Relaxed surfaces of SmCoGe2 (Cmcm)

Miller indices refer to the conventional cell with roughly a = 4.2 Å, b = 16.5 Å, c = 4.2 Å. A slab's termination, or an adsorbate's site, needn't be the most stable one. Unless it was free, the lattice is the bulk crystal's, which may come from another functional.

A (131) slab with C added as an adsorbate (CCo6Ge12Sm6), relaxed in RPBE with the first 13 atoms held:
25
Lattice="6.0011 0 0 1.4841 9.5138 0 0 0 22.3167" pbc="T T F"
Co 5.27 4.114 6.933
Ge 6.87 8.337 7.018
Ge 0.949 2.549 7.215
Ge 3.541 2.617 7.238
Ge 5.145 6.414 7.24
Sm 2.157 5.414 7.27
Sm 3.774 9.268 7.581
Co 5.235 1.014 7.854
Co 2.257 2.844 9.326
Sm 5.233 4.036 9.649
Ge 3.848 6.946 9.564
Ge 0.645 1.209 9.899
Ge 3.894 1.207 9.918
Sm 6.815 7.846 10.093
Ge 2.208 5.019 10.247
Co 3.945 9.06 10.731
Co 4.867 0.954 12.001
Sm 1.711 2.696 12.294
C 5.781 4.427 12.36
Ge 2.29 9.216 12.428
Sm 4.053 6.26 12.555
Ge 1.088 5.784 12.793
Co 6.42 7.997 12.828
Ge 4.618 3.062 12.914
Ge 4.647 9.378 13.27

A (131) slab with C added as an adsorbate (CCo6Ge12Sm6), relaxed in RPBE with the first 13 atoms held:
25
Lattice="6.0011 0 0 1.4841 9.5138 0 0 0 22.3167" pbc="T T F"
Co 5.27 4.114 6.933
Ge 6.87 8.337 7.018
Ge 0.949 2.549 7.215
Ge 3.541 2.617 7.238
Ge 5.145 6.414 7.24
Sm 2.157 5.414 7.27
Sm 3.774 9.268 7.581
Co 5.235 1.014 7.854
Co 2.257 2.844 9.326
Sm 5.233 4.036 9.649
Ge 3.848 6.946 9.564
Ge 0.645 1.209 9.899
Ge 3.894 1.207 9.918
Sm 6.809 7.858 10.071
Ge 2.161 5.011 10.249
Co 3.888 9.096 10.603
Co 5.076 1.171 11.96
Sm 2.123 2.76 12.283
C 5.19 2.778 12.547
Ge 2.409 9.317 12.461
Sm 3.867 6.672 12.568
Ge 1.031 5.774 12.673
Co 6.535 8.039 12.718
Ge 3.36 0.038 13.182
Ge 5.223 4.223 13.72
